Relaxed structures from a DFT study of these cases:
- the Cu-C pair (Cu on Ir's site and interstitial C) in Ir (Fm-3m); 108-site supercell
- Cu on Ir's site in Ir (Fm-3m); 108-site supercell
- interstitial C in Ir (Fm-3m); 108-site supercell

They can include metastable forms, forms that only their symmetry keeps from distorting, and reference structures, such as a clean host or a free molecule. Many lattices were held, and may come from another functional. Learned potentials proposed many of the starting structures, and made any amorphous part.

A supercell with Cu in place of Ir (1 Cu and 107 Ir atoms), relaxed in r2SCAN:
108
Lattice="0 -11.5579 0 -11.5579 0 0 0 0 -11.5579" pbc="T T T"
Ir 0 -11.555 -11.555
Ir -9.635 -9.632 -11.555
Ir -1.923 -9.632 -11.555
Ir 0 -7.708 -11.555
Ir -9.635 -11.555 -9.632
Ir -1.923 -11.555 -9.632
Ir -7.716 -9.632 -9.632
Ir -3.841 -9.632 -9.632
Cu 0 -9.632 -9.632
Ir -9.635 -7.708 -9.632
Ir -5.779 -7.705 -9.632
Ir -1.923 -7.708 -9.632
Ir -7.71 -5.784 -9.632
Ir -3.848 -5.784 -9.632
Ir 0 -5.79 -9.632
Ir -9.631 -3.853 -9.632
Ir -5.779 -3.853 -9.632
Ir -1.927 -3.853 -9.632
Ir -7.71 -1.921 -9.632
Ir -3.848 -1.921 -9.632
Ir 0 -1.915 -9.632
Ir -5.779 0 -9.632
Ir 0 -11.555 -7.708
Ir -9.635 -9.632 -7.708
Ir -5.779 -9.632 -7.705
Ir -1.923 -9.632 -7.708
Ir -7.706 -7.705 -7.705
Ir -3.852 -7.705 -7.705
Ir 0 -7.708 -7.708
Ir -9.631 -5.78 -7.705
Ir -5.779 -5.777 -7.705
Ir -1.927 -5.78 -7.705
Ir -7.704 -3.853 -7.705
Ir -3.854 -3.853 -7.705
Ir 0 -3.853 -7.705
Ir -9.631 -1.925 -7.705
Ir -5.779 -1.928 -7.705
Ir -1.927 -1.925 -7.705
Ir -7.706 0 -7.705
Ir -3.852 0 -7.705
Ir -7.71 -9.632 -5.784
Ir -3.848 -9.632 -5.784
Ir 0 -9.632 -5.79
Ir -9.631 -7.705 -5.78
Ir -5.779 -7.705 -5.777
Ir -1.927 -7.705 -5.78
Ir -7.705 -5.779 -5.779
Ir -3.853 -5.779 -5.779
Ir 0 -5.784 -5.784
Ir -9.631 -3.853 -5.777
Ir -5.779 -3.853 -5.779
Ir -1.927 -3.853 -5.777
Ir -7.705 -1.926 -5.779
Ir -3.853 -1.926 -5.779
Ir 0 -1.921 -5.784
Ir -9.631 0 -5.78
Ir -5.779 -0.001 -5.777
Ir -1.927 0 -5.78
Ir -9.631 -9.632 -3.853
Ir -5.779 -9.632 -3.853
Ir -1.927 -9.632 -3.853
Ir -7.704 -7.705 -3.853
Ir -3.854 -7.705 -3.853
Ir 0 -7.705 -3.853
Ir -9.631 -5.777 -3.853
Ir -5.779 -5.779 -3.853
Ir -1.927 -5.777 -3.853
Ir -7.705 -3.853 -3.853
Ir -3.853 -3.853 -3.853
Ir 0 -3.853 -3.853
Ir -9.631 -1.928 -3.853
Ir -5.779 -1.927 -3.853
Ir -1.927 -1.928 -3.853
Ir -7.704 -0.001 -3.853
Ir -3.854 -0.001 -3.853
Ir 0 0 -3.853
Ir -7.71 -9.632 -1.921
Ir -3.848 -9.632 -1.921
Ir 0 -9.632 -1.915
Ir -9.631 -7.705 -1.925
Ir -5.779 -7.705 -1.928
Ir -1.927 -7.705 -1.925
Ir -7.705 -5.779 -1.926
Ir -3.853 -5.779 -1.926
Ir 0 -5.784 -1.921
Ir -9.631 -3.853 -1.928
Ir -5.779 -3.853 -1.927
Ir -1.927 -3.853 -1.928
Ir -7.705 -1.926 -1.926
Ir -3.853 -1.926 -1.926
Ir 0 -1.921 -1.921
Ir -9.631 0 -1.925
Ir -5.779 -0.001 -1.928
Ir -1.927 0 -1.925
Ir -5.779 -9.632 0
Ir -7.706 -7.705 0
Ir -3.852 -7.705 0
Ir -9.631 -5.78 0
Ir -5.779 -5.777 -0.001
Ir -1.927 -5.78 0
Ir -7.704 -3.853 -0.001
Ir -3.854 -3.853 -0.001
Ir 0 -3.853 0
Ir -9.631 -1.925 0
Ir -5.779 -1.928 -0.001
Ir -1.927 -1.925 0
Ir -7.706 0 0
Ir -3.852 0 0

A supercell with Cu in place of Ir and interstitial C (1 C, 1 Cu and 107 Ir atoms), relaxed in r2SCAN:
109
Lattice="0 -11.5579 0 -11.5579 0 0 0 0 -11.5579" pbc="T T T"
Ir -5.779 -9.632 -11.556
Ir 0 -3.853 -11.556
Cu 0 -9.632 -9.747
Ir -9.614 -7.687 -9.659
Ir -1.944 -7.687 -9.659
Ir -9.614 -0.018 -9.659
Ir -1.944 -0.018 -9.659
Ir -7.708 -9.632 -9.647
Ir -3.85 -9.632 -9.647
Ir -5.779 -7.701 -9.639
Ir -7.701 -5.774 -9.632
Ir -3.857 -5.774 -9.632
Ir 0 -5.781 -9.647
Ir -9.628 -3.853 -9.639
Ir -5.779 -3.853 -9.63
Ir -1.93 -3.853 -9.639
Ir -7.701 -1.931 -9.632
Ir -3.857 -1.931 -9.632
Ir 0 -1.924 -9.647
Ir -5.779 -0.004 -9.639
Ir -9.541 -9.632 -7.72
Ir -5.779 -9.632 -7.708
Ir -2.017 -9.632 -7.72
C 0 -9.632 -7.709
Ir -7.701 -7.702 -7.705
Ir -3.857 -7.702 -7.705
Ir 0 -7.615 -7.72
Ir -9.628 -5.775 -7.705
Ir -5.779 -5.782 -7.706
Ir -1.93 -5.775 -7.705
Ir -7.709 -3.853 -7.706
Ir -3.849 -3.853 -7.706
Ir 0 -3.853 -7.708
Ir -9.628 -1.93 -7.705
Ir -5.779 -1.923 -7.706
Ir -1.93 -1.93 -7.705
Ir 0 -0.091 -7.72
Ir -7.701 -0.003 -7.705
Ir -3.857 -0.003 -7.705
Ir -7.691 -9.632 -5.764
Ir -3.867 -9.632 -5.764
Ir -9.606 -7.68 -5.755
Ir -5.779 -7.701 -5.776
Ir -1.952 -7.68 -5.755
Ir -7.7 -5.774 -5.781
Ir -3.858 -5.774 -5.781
Ir 0 -5.765 -5.764
Ir -9.627 -3.853 -5.776
Ir -5.779 -3.853 -5.782
Ir -1.931 -3.853 -5.776
Ir -7.7 -1.932 -5.781
Ir -3.858 -1.932 -5.781
Ir 0 -1.94 -5.764
Ir -9.606 -0.026 -5.755
Ir -5.779 -0.005 -5.776
Ir -1.952 -0.026 -5.755
Ir 0 -9.632 -5.683
Ir -5.779 -5.776 -3.852
Ir -7.702 -3.853 -3.852
Ir -3.856 -3.853 -3.852
Ir -5.779 -1.929 -3.852
Ir -9.624 -9.632 -3.844
Ir -5.779 -9.632 -3.847
Ir -1.934 -9.632 -3.844
Ir -7.7 -7.703 -3.848
Ir -3.858 -7.703 -3.848
Ir 0 -7.698 -3.844
Ir -9.629 -5.773 -3.848
Ir -1.929 -5.773 -3.848
Ir 0 -3.853 -3.847
Ir -9.629 -1.932 -3.848
Ir -1.929 -1.932 -3.848
Ir -7.7 -0.002 -3.848
Ir -3.858 -0.002 -3.848
Ir 0 -0.008 -3.844
Ir -7.705 -9.632 -1.928
Ir -3.853 -9.632 -1.928
Ir 0 -9.632 -1.912
Ir -9.626 -7.7 -1.922
Ir -5.779 -7.705 -1.928
Ir -1.932 -7.7 -1.922
Ir -7.704 -5.777 -1.925
Ir -3.854 -5.777 -1.925
Ir 0 -5.779 -1.928
Ir -9.631 -3.853 -1.928
Ir -5.779 -3.853 -1.928
Ir -1.927 -3.853 -1.928
Ir -7.704 -1.928 -1.925
Ir -3.854 -1.928 -1.925
Ir 0 -1.927 -1.928
Ir -9.626 -0.006 -1.922
Ir -5.779 -0.001 -1.928
Ir -1.932 -0.006 -1.922
Ir -9.629 -9.632 -0.01
Ir -1.929 -9.632 -0.01
Ir -7.703 -7.704 -0.005
Ir -3.855 -7.704 -0.005
Ir 0 -7.702 -0.01
Ir -9.631 -5.777 -0.005
Ir -5.779 -5.775 -0.004
Ir -1.927 -5.777 -0.005
Ir -7.701 -3.853 -0.004
Ir -3.856 -3.853 -0.004
Ir -9.631 -1.929 -0.005
Ir -5.779 -1.93 -0.004
Ir -1.927 -1.929 -0.005
Ir -7.703 -0.001 -0.005
Ir -3.855 -0.001 -0.005
Ir 0 -0.003 -0.01

A supercell with Cu in place of Ir and interstitial C (1 C, 1 Cu and 107 Ir atoms), relaxed in r2SCAN:
109
Lattice="0 -11.5579 0 -11.5579 0 0 0 0 -11.5579" pbc="T T T"
Ir -7.693 -9.658 -9.658
Cu -0.026 -9.657 -9.657
Ir -9.648 -7.721 -9.74
Ir -7.679 -5.753 -9.657
Ir -0.026 -5.766 -9.658
Ir -3.842 -9.639 -9.639
Ir -5.77 -7.706 -9.639
Ir -1.938 -7.706 -9.645
Ir -3.851 -5.776 -9.637
Ir -9.633 -3.843 -9.639
Ir -5.771 -3.845 -9.631
Ir -1.931 -3.848 -9.632
Ir -7.702 -1.925 -9.637
Ir -3.851 -1.925 -9.629
Ir -0.007 -1.916 -9.639
Ir -9.632 -0.012 -9.645
Ir -5.775 -0.005 -9.632
Ir -1.926 0 -9.632
Ir -9.648 -9.74 -7.721
Ir -5.77 -9.639 -7.706
Ir -1.938 -9.645 -7.706
C -9.643 -7.717 -7.717
Ir -7.603 -7.705 -7.705
Ir -3.85 -7.704 -7.704
Ir -0.108 -7.721 -7.721
Ir -5.77 -5.77 -7.704
Ir -1.934 -5.773 -7.704
Ir -9.632 -5.677 -7.705
Ir -3.853 -3.855 -7.703
Ir -7.696 -3.844 -7.704
Ir -0.008 -3.843 -7.706
Ir -9.63 -1.924 -7.704
Ir -5.781 -1.927 -7.703
Ir -1.925 -1.926 -7.705
Ir -7.699 -0.007 -7.704
Ir -3.852 0.001 -7.705
Ir -0.013 -0.012 -7.706
Ir -7.679 -9.657 -5.753
Ir -0.026 -9.658 -5.766
Ir -3.851 -9.637 -5.776
Ir -5.77 -7.704 -5.77
Ir -1.934 -7.704 -5.773
Ir -7.68 -5.754 -5.754
Ir -3.85 -5.773 -5.773
Ir -0.025 -5.753 -5.753
Ir -9.631 -3.844 -5.77
Ir -5.773 -3.847 -5.777
Ir -1.931 -3.847 -5.777
Ir -7.699 -1.924 -5.773
Ir -3.852 -1.926 -5.782
Ir -0.006 -1.925 -5.776
Ir -9.63 -0.007 -5.773
Ir -5.774 -0.005 -5.777
Ir -1.934 -0.007 -5.78
Ir -9.632 -7.705 -5.677
Ir -3.853 -7.703 -3.855
Ir -3.853 -3.85 -3.85
Ir -9.63 -1.927 -3.855
Ir -5.776 -1.926 -3.85
Ir -1.93 -1.927 -3.85
Ir -3.854 -0.004 -3.85
Ir -9.633 -9.639 -3.843
Ir -5.771 -9.631 -3.845
Ir -1.931 -9.632 -3.848
Ir -7.696 -7.704 -3.844
Ir -0.008 -7.706 -3.843
Ir -9.631 -5.77 -3.844
Ir -5.773 -5.777 -3.847
Ir -1.931 -5.777 -3.847
Ir -7.703 -3.847 -3.847
Ir 0.001 -3.845 -3.845
Ir -7.703 -0.005 -3.847
Ir 0 -0.005 -3.848
Ir -7.702 -9.637 -1.925
Ir -3.851 -9.629 -1.925
Ir -0.007 -9.639 -1.916
Ir -9.63 -7.704 -1.924
Ir -5.781 -7.703 -1.927
Ir -1.925 -7.705 -1.926
Ir -7.699 -5.773 -1.924
Ir -3.852 -5.782 -1.926
Ir -0.006 -5.776 -1.925
Ir -9.63 -3.855 -1.927
Ir -5.776 -3.85 -1.926
Ir -1.93 -3.85 -1.927
Ir -11.555 -1.925 -1.925
Ir -7.708 -1.926 -1.926
Ir -3.851 -1.925 -1.925
Ir -9.632 0.001 -1.926
Ir -5.776 -0.004 -1.927
Ir -1.929 -0.002 -1.924
Ir -9.632 -9.645 -0.012
Ir -5.775 -9.632 -0.005
Ir -1.926 -9.632 0
Ir -7.699 -7.704 -0.007
Ir -3.852 -7.705 0.001
Ir -0.013 -7.706 -0.012
Ir -9.63 -5.773 -0.007
Ir -5.774 -5.777 -0.005
Ir -1.934 -5.78 -0.007
Ir -3.854 -3.85 -0.004
Ir -7.703 -3.847 -0.005
Ir 0 -3.848 -0.005
Ir -9.632 -1.926 0.001
Ir -5.776 -1.927 -0.004
Ir -1.929 -1.924 -0.002
Ir -7.706 -0.007 -0.007
Ir -3.85 -0.002 -0.002
Ir 0 0 0

A supercell with Cu in place of Ir and interstitial C (1 C, 1 Cu and 107 Ir atoms), relaxed in r2SCAN:
109
Lattice="0 -11.5579 0 -11.5579 0 0 0 0 -11.5579" pbc="T T T"
Ir -1.922 -9.632 -11.553
Ir -7.704 -3.853 -11.556
Ir -7.716 -9.632 -9.74
Cu -0.026 -9.632 -9.655
Ir -9.662 -7.682 -9.657
Ir -5.754 -7.682 -9.657
Ir -9.662 -0.023 -9.657
Ir -5.754 -0.024 -9.657
Ir -3.832 -9.632 -9.64
Ir -1.92 -7.702 -9.636
Ir -7.708 -5.771 -9.64
Ir -3.845 -5.777 -9.632
Ir -0.006 -5.785 -9.633
Ir -9.64 -3.853 -9.637
Ir -5.774 -3.853 -9.639
Ir -1.925 -3.853 -9.629
Ir -7.708 -1.934 -9.64
Ir -3.845 -1.928 -9.632
Ir -0.006 -1.921 -9.633
Ir -1.92 -0.003 -9.636
Ir -9.76 -9.632 -7.737
C -7.726 -9.632 -7.699
Ir -5.678 -9.632 -7.706
Ir -1.921 -9.632 -7.709
Ir -3.841 -7.698 -7.705
Ir -0.01 -7.697 -7.709
Ir -7.708 -7.601 -7.704
Ir -9.64 -5.772 -7.702
Ir -5.77 -5.769 -7.705
Ir -1.928 -5.781 -7.705
Ir -11.557 -3.853 -7.706
Ir -7.704 -3.853 -7.705
Ir -3.856 -3.853 -7.705
Ir -9.64 -1.933 -7.702
Ir -5.77 -1.937 -7.705
Ir -1.928 -1.924 -7.705
Ir -7.708 -0.104 -7.704
Ir -3.841 -0.007 -7.705
Ir -0.01 -0.008 -7.709
Ir -3.84 -9.632 -5.774
Ir -0.007 -9.632 -5.785
Ir -9.654 -7.683 -5.756
Ir -5.754 -7.681 -5.754
Ir -1.927 -7.698 -5.774
Ir -7.706 -5.77 -5.77
Ir -3.847 -5.773 -5.779
Ir -0.006 -5.775 -5.78
Ir -9.637 -3.853 -5.771
Ir -5.773 -3.853 -5.772
Ir -1.928 -3.853 -5.781
Ir -7.706 -1.935 -5.77
Ir -3.847 -1.932 -5.779
Ir -0.006 -1.93 -5.78
Ir -9.654 -0.022 -5.756
Ir -5.754 -0.025 -5.754
Ir -1.927 -0.007 -5.774
Ir -7.701 -9.632 -5.663
Ir -1.924 -9.632 -3.855
Ir -1.927 -5.776 -3.85
Ir -7.704 -3.853 -3.855
Ir -3.852 -3.853 -3.851
Ir -0.002 -3.853 -3.85
Ir -1.927 -1.93 -3.85
Ir -9.641 -9.632 -3.843
Ir -5.764 -9.632 -3.837
Ir -7.702 -7.695 -3.842
Ir -3.847 -7.703 -3.846
Ir -0.005 -7.706 -3.848
Ir -9.632 -5.773 -3.847
Ir -5.779 -5.774 -3.847
Ir -9.632 -1.933 -3.847
Ir -5.779 -1.932 -3.847
Ir -7.702 -0.01 -3.842
Ir -3.847 -0.002 -3.846
Ir -0.005 0 -3.848
Ir -1.926 -11.555 -1.924
Ir -11.556 -9.632 -1.915
Ir -7.708 -9.632 -1.923
Ir -3.851 -9.632 -1.923
Ir -9.637 -7.698 -1.924
Ir -5.772 -7.698 -1.926
Ir -1.926 -7.708 -1.924
Ir -7.706 -5.78 -1.925
Ir -3.85 -5.777 -1.926
Ir -0.003 -5.779 -1.925
Ir -9.628 -3.853 -1.929
Ir -5.782 -3.853 -1.927
Ir -1.928 -3.853 -1.928
Ir -7.706 -1.925 -1.925
Ir -3.85 -1.929 -1.926
Ir -0.003 -1.926 -1.925
Ir -9.637 -0.007 -1.924
Ir -5.772 -0.008 -1.926
Ir -9.645 -9.632 -0.004
Ir -5.771 -9.632 -0.009
Ir -7.708 -7.696 -0.01
Ir -3.845 -7.704 -0.005
Ir -0.004 -7.706 -0.002
Ir -9.632 -5.773 -0.007
Ir -5.779 -5.772 -0.005
Ir -1.928 -5.778 -0.003
Ir -3.852 -3.853 -0.003
Ir -0.003 -3.853 -0.002
Ir -9.632 -1.932 -0.007
Ir -5.779 -1.933 -0.005
Ir -1.928 -1.927 -0.003
Ir -7.708 -0.009 -0.01
Ir -3.845 -0.001 -0.005
Ir -0.004 0.001 -0.002
